Relaxed surfaces of SnZr3O8 (Fmm2)

Miller indices refer to the conventional cell with roughly a = 7.5 Å, b = 7.0 Å, c = 10.5 Å. A slab's termination, or an adsorbate's site, needn't be the most stable one. Unless it was free, the lattice is the bulk crystal's, which may come from another functional.

A (001) slab (16 O, 2 Sn and 6 Zr atoms), relaxed in r2SCAN+rVV10 with the first 8 atoms held:
24
Lattice="5.0879 0 0 -0.2238 5.083 0 0 0 24.862" pbc="T T F"
Sn 2.432 2.541 10.871
Zr 0 0 11.154
O 1.35 1.41 12.118
O 3.514 3.673 12.118
O 3.991 1.049 12.744
O 0.873 4.034 12.744
Zr 2.544 0 13.71
Zr -0.112 2.541 13.71
O 3.763 1.268 7.466
O 1.101 3.815 7.466
Zr 2.544 0 8.438
Zr -0.112 2.541 8.438
O 1.217 1.272 9.332
O 3.647 3.811 9.332
O 3.769 1.262 10.107
O 1.095 3.821 10.107
O 1.381 1.443 14.62
O 3.483 3.64 14.62
O 3.847 1.188 15.45
O 1.018 3.895 15.45
Zr 2.432 2.541 16.25
Sn 0 0 16.467
O 1.236 1.291 17.304
O 3.628 3.792 17.304

A (110) slab (40 O, 5 Sn and 15 Zr atoms), relaxed in r2SCAN+rVV10 with the first 20 atoms held:
60
Lattice="5.0879 0 0 0 10.488 0 0 0 27.7585" pbc="T T F"
O 1.112 1.65 12.387
O 3.291 6.268 12.469
O 3.449 3.64 12.634
O 0.872 4.238 12.617
O 3.4 8.884 12.583
O 0.889 9.482 12.6
O 3.558 1.024 12.748
O 0.649 6.894 12.83
Zr 2.096 2.615 13.879
Zr 4.64 5.303 13.879
Zr 2.096 7.859 13.879
Sn 4.64 10.265 13.879
O 3.544 6.894 14.928
O 0.635 1.024 15.01
O 0.744 3.64 15.124
O 3.321 4.238 15.142
O 0.793 8.884 15.176
O 3.304 9.482 15.158
O 0.902 6.268 15.29
O 3.081 1.65 15.372
O 3.431 1.787 7.635
O 1 4.007 7.697
O 3.34 9.327 7.717
O 1.098 6.843 7.828
Sn 4.205 0.326 8.702
Zr 2.097 2.748 8.717
Zr 2.366 7.966 8.809
Zr 0.169 5.386 8.877
O 0.766 1.2 9.459
O 3.898 6.932 9.65
O 3.485 4.211 9.801
O 0.953 3.771 10.234
O 1.248 8.972 10.156
O 3.232 1.595 10.297
O 1.231 6.362 10.348
O 3.81 9.591 10.284
Zr 4.725 2.611 11.341
Sn 2.286 4.981 11.349
Zr 4.862 7.921 11.258
Zr 2.279 10.457 11.387
Zr 4.556 2.611 16.418
Sn 1.907 4.981 16.41
Zr 1.914 10.457 16.372
Zr 4.418 7.921 16.501
O 2.962 6.362 17.41
O 0.96 1.595 17.461
O 3.24 3.771 17.525
O 0.383 9.591 17.475
O 2.945 8.972 17.602
O 0.708 4.211 17.957
O 0.295 6.932 18.109
O 3.427 1.2 18.299
Zr 4.024 5.386 18.881
Zr 1.827 7.966 18.949
Zr 2.095 2.748 19.041
Sn 5.076 0.326 19.057
O 3.094 6.843 19.931
O 0.852 9.327 20.041
O 0.762 1.787 20.124
O 3.192 4.007 20.062

A (102) slab (40 O, 5 Sn and 15 Zr atoms), relaxed in r2SCAN+rVV10 with the first 24 atoms held:
60
Lattice="7.0354 0 0 -3.5177 9.0305 0 0 0 26.4169" pbc="T T F"
Sn 0 5.856 11.498
Zr 3.518 6.02 11.728
O 0 8.7 11.769
O 0 3.895 11.935
O 3.518 3.914 11.921
O 3.518 8.179 12.141
O 1.723 2.061 12.508
O 5.312 2.061 12.508
O -1.566 6.58 12.513
O 1.566 6.58 12.513
Zr -1.759 9 12.741
Zr 1.759 9 12.741
Sn 3.518 2.863 13.633
Zr 0 3.027 13.863
O 3.518 5.708 13.904
O 0 0.922 14.055
O 3.518 0.902 14.069
O 0 5.186 14.276
O 1.952 3.587 14.648
O 5.083 3.587 14.648
O -1.723 8.099 14.643
O 1.723 8.099 14.643
Zr -1.759 6.008 14.876
Zr 1.759 6.008 14.876
O 3.518 5.741 7.621
O 0 5.802 7.602
O -1.781 8.352 8.334
O 1.781 8.352 8.334
Zr -1.765 6.258 8.46
Zr 1.765 6.258 8.46
Sn 3.518 8.981 9.394
O 0 2.45 9.599
Zr 3.518 0.027 9.7
O 3.518 2.239 9.768
O 0 7.01 9.863
O 3.518 6.999 9.895
O -1.736 4.972 10.17
O 1.736 4.972 10.17
O 1.585 0.598 10.496
O 5.45 0.598 10.496
Zr 1.716 2.9 10.637
Zr 5.32 2.9 10.637
O 0 2.671 15.919
Sn 3.518 8.97 15.862
Zr 3.518 0.071 15.968
O 3.518 2.174 16.275
O 3.518 7.005 16.293
O 0 7.03 16.431
O -1.83 5.059 16.651
O 1.83 5.059 16.651
O 1.628 0.687 16.788
O 5.408 0.687 16.788
Zr 1.772 3.046 16.918
Zr 5.263 3.046 16.918
Sn 0 5.795 18.121
Zr 3.518 5.779 18.093
O 0 3.749 18.17
O 3.518 3.756 18.18
O -1.752 6.313 18.924
O 1.752 6.313 18.924

A (101) slab (32 O, 4 Sn and 12 Zr atoms), relaxed in r2SCAN+rVV10 with the first 21 atoms held:
48
Lattice="6.4041 0 0 0 7.0354 0 0 0 25.8881" pbc="T T F"
O 0.48 3.518 10.61
O 0.112 0 11.135
Sn 4.111 3.518 11.303
Zr 1.086 1.759 11.427
Zr 1.086 5.277 11.427
Zr 4.343 0 11.465
O 5.132 1.952 12.018
O 5.132 5.083 12.018
O 2.422 0 12.348
O 2.408 3.518 12.368
O 0.87 1.794 13.52
O 0.87 5.241 13.52
O 4.774 0 13.62
O 4.406 3.518 14.145
Sn 2.001 0 14.313
Zr 5.38 1.759 14.437
Zr 5.38 5.277 14.437
Zr 2.233 3.518 14.475
O 3.022 1.566 15.028
O 3.022 5.47 15.028
O 0.312 3.518 15.359
O 5.189 1.736 7.518
O 5.189 5.299 7.518
O 2.587 0 7.591
O 2.251 3.518 7.876
Sn 6.164 0 8.267
Zr 3.245 1.716 8.421
Zr 3.245 5.319 8.421
Zr 0.064 3.518 8.539
O 0.855 1.559 9.023
O 0.855 5.476 9.023
O 4.541 3.518 9.325
O 4.493 0 9.393
O 2.984 1.752 10.49
O 2.984 5.283 10.49
O 0.28 0 15.352
O 5.171 1.734 16.47
O 5.171 5.302 16.47
O 2.661 3.518 16.554
O 2.3 0 17.117
Zr 0.047 0 17.435
Zr 3.312 1.742 17.351
Sn 6.281 3.518 17.413
Zr 3.312 5.294 17.351
O 0.944 1.891 17.987
O 0.944 5.145 17.987
O 4.579 0 18.272
O 4.448 3.518 18.323
